Relaxed structures: bilayer La2GeI2

The layers stand free in vacuum.

One layer alone (1 Ge, 2 I and 2 La atoms), relaxed in r2SCAN+rVV10:
5
Lattice="4.4713 0 0 -2.2356 3.8723 0 0 0 32.4" pbc="T T F"
I 0 2.582 17.9
La 2.236 1.291 19.963
Ge 0 0 21.645
La 0 2.582 23.328
I 2.236 1.291 25.39
